Relaxed point defects in Ba3BPO7 (P63mc)

Each is one defect in a periodic cell, named by the atoms that it adds and removes. Nearby atoms may have rearranged, and its site needn't be the most stable one. Unless it was free, the lattice is the bulk crystal's, which may come from another functional.

P in place of one O atom (B6Ba18O41P7, charge -1), loosely relaxed in r2SCAN:
72
Lattice="8.2815 4.7813 0 0 9.5627 0 0 0 14.7233" pbc="T T T"
Ba 2.766 4.78 0.042
Ba 5.525 9.559 0.042
Ba 0.003 3.16 1.798
Ba 2.743 7.98 1.791
Ba 5.548 12.763 1.799
O 7.036 5.503 2.286
O 0.01 8.111 2.308
O 1.265 10.284 2.314
O 2.703 3.34 2.804
O 4.038 5.454 2.779
O 1.539 5.553 2.787
O 5.576 8.122 2.778
O 4.244 10.238 2.791
O 6.742 10.335 2.802
P 0.003 9.562 2.867
P 2.761 4.788 3.325
P 5.518 9.56 3.326
O 2.766 4.805 4.859
P 8.254 4.79 4.863
O 5.509 9.546 4.86
Ba 0.005 6.387 5.015
Ba 5.509 6.382 5.015
Ba 2.746 11.143 5.014
O 4.31 2.488 7.084
O -0.001 4.585 7.085
O 3.967 7.273 7.095
O 1.206 2.51 7.186
B 5.516 3.187 7.161
O 5.501 4.574 7.199
O 1.566 7.262 7.2
O 7.07 7.292 7.202
B 2.76 7.968 7.169
B 8.279 7.972 7.162
O 2.775 9.356 7.197
O 6.71 12.043 7.187
Ba 2.758 4.782 7.412
Ba 5.518 9.565 7.411
Ba 8.277 4.783 7.623
Ba 2.778 1.603 9.208
Ba 0 6.354 9.208
Ba 5.502 6.385 9.211
O 0.003 1.447 10.143
O 1.508 4.071 10.144
O 1.255 8.84 10.149
O 4.282 8.831 10.149
O 5.509 11.005 10.147
O 7.032 13.619 10.137
O 4.004 4.047 10.152
O 2.776 6.221 10.152
O 6.78 8.855 10.15
P 0 0 10.665
P 2.761 4.779 10.686
P 5.524 9.564 10.685
O 2.757 4.776 12.217
O 8.271 4.781 12.178
O 5.522 9.566 12.217
Ba 0 3.216 12.344
Ba 5.499 3.175 12.344
Ba 2.785 7.954 12.342
O 1.591 2.308 14.307
O 5.492 4.997 14.313
O 1.211 7.032 14.313
O 6.7 7.089 14.314
O 2.797 9.78 14.312
O 7.078 11.813 14.308
O 0.002 4.961 14.439
B 0.003 6.352 14.369
B 5.508 6.383 14.365
O 4.303 7.078 14.423
B 2.783 11.166 14.369
O 3.987 11.862 14.442
Ba 0.008 9.561 14.616

P in place of one O atom (B6Ba18O41P7, charge -3, atomic moments summing to 0.6 μB), loosely relaxed in r2SCAN:
72
Lattice="8.2815 4.7813 0 0 9.5627 0 0 0 14.7233" pbc="T T T"
Ba 0.023 3.198 1.724
Ba 2.739 7.966 1.835
Ba 5.392 12.658 1.85
O 1.3 10.18 2.177
O 7.27 4.663 2.532
O 2.713 3.378 2.641
O 5.472 8.035 2.646
O 1.445 5.527 2.748
O 3.933 5.538 2.707
O 4.266 10.193 2.719
O 6.76 10.177 2.732
P 2.697 4.79 3.25
P 0.281 0.263 3.306
P 5.51 9.447 3.252
O 0.865 8.58 4.044
P 8.271 6.66 4.564
O 2.721 4.755 4.784
O 5.476 9.39 4.787
Ba 5.315 6.294 4.968
Ba 8.173 11.017 4.989
Ba 3.096 11.272 4.966
Ba 0.033 0.019 7.045
O 1.564 7.264 7.027
B 5.511 3.193 7.136
O 5.504 4.582 7.146
O 3.962 7.264 7.096
B 2.762 7.964 7.063
O 8.265 9.346 7.132
O 2.782 9.353 7.051
O 6.706 12.048 7.095
O 4.305 2.502 7.219
B 8.273 7.958 7.318
O 1.2 2.517 7.427
Ba 2.718 4.772 7.398
O 7.071 7.279 7.394
Ba 5.518 9.518 7.393
Ba 8.263 11.225 9.167
Ba 2.721 1.58 9.278
Ba 5.554 6.337 9.255
O 1.232 8.945 9.948
O 7.022 4.141 9.958
O 2.83 6.177 9.992
O 6.672 8.807 10.036
O 5.428 10.962 10.032
O 1.586 4.025 10.06
O 4.197 8.816 10.324
O 4.058 4.042 10.39
O 8.249 6.278 10.421
P 8.264 14.326 10.619
P 2.759 4.801 10.679
P 5.492 9.561 10.667
O 8.268 13.973 12.113
O 2.545 4.976 12.185
O 5.682 9.675 12.184
Ba 2.46 7.826 12.281
Ba 8.254 8.326 12.269
Ba 5.792 12.583 12.301
B 2.74 1.602 14.21
O 1.556 2.327 14.171
O 5.488 5.007 14.249
O 2.732 9.78 14.173
B 5.472 6.393 14.288
O 4.259 7.072 14.313
O 6.665 7.109 14.304
O 3.954 11.844 14.279
O 8.265 9.795 14.521
Ba 8.235 4.857 14.636
O 1.168 7.098 14.62
B 8.253 11.177 14.566
O 7.048 11.858 14.602
Ba 2.805 4.759 14.7
Ba 5.428 9.534 14.715

P in place of one B atom (B5Ba18O42P7, charge +2), loosely relaxed in r2SCAN:
72
Lattice="8.2815 4.7813 0 0 9.5627 0 0 0 14.7233" pbc="T T T"
Ba 0.002 3.187 1.699
Ba 5.522 3.187 1.845
Ba 2.756 7.964 1.845
O 2.785 3.348 2.625
O 1.542 5.526 2.628
O 7.027 5.46 2.626
O 5.485 8.135 2.627
O 1.253 10.26 2.625
O 6.744 10.303 2.627
P 0.003 0.159 3.342
P 2.626 4.701 3.339
O 3.953 5.456 3.264
O 0.017 8.196 3.275
P 5.66 9.483 3.345
O 4.339 10.25 3.284
O 2.168 4.44 4.806
O 8.279 5.475 4.806
O 6.125 9.212 4.807
Ba 2.616 1.678 4.87
Ba 0.001 6.216 4.864
Ba 5.656 6.451 4.866
O 4.291 2.528 7
B 5.519 3.187 7
O 5.563 4.581 7.004
O 1.573 7.234 7.003
O 3.987 7.31 6.983
B 2.759 7.969 7.001
O 2.716 9.362 6.996
O 6.704 12.016 6.976
O 1.268 2.453 7.287
Ba 2.937 4.884 7.296
O 7.008 7.234 7.294
O 8.279 9.434 7.288
Ba 5.34 9.665 7.298
Ba 8.279 14.139 7.296
P 8.279 7.967 7.416
Ba 5.427 6.315 9.35
Ba 0.004 6.487 9.339
Ba 2.856 11.099 9.345
O 0.003 1.444 9.843
O 1.516 4.053 9.831
O 6.783 8.829 9.856
O 7.036 4.081 10.144
O 2.745 6.209 10.127
O 5.548 10.988 10.113
O 3.99 4.041 10.189
O 4.302 8.822 10.171
O 1.256 8.864 10.152
P 0.003 0.088 10.589
P 2.676 4.74 10.592
P 5.61 9.522 10.59
O 2.449 4.66 12.102
O 8.28 5.09 12.102
O 5.812 9.455 12.104
Ba 8.278 7.973 12.333
Ba 2.749 7.957 12.396
Ba 5.539 12.729 12.397
O 1.565 2.282 14.371
O -0.001 4.992 14.395
O 5.506 4.976 14.406
B 0 6.379 14.423
B 5.514 6.368 14.405
O 1.201 7.084 14.424
O 4.306 7.056 14.398
O 6.715 7.063 14.382
O 2.773 9.758 14.411
B 2.766 11.15 14.408
O 3.975 11.839 14.411
O 7.082 11.864 14.419
Ba -0.001 0.019 14.692
Ba 2.744 4.768 14.69
Ba 5.541 9.548 14.692
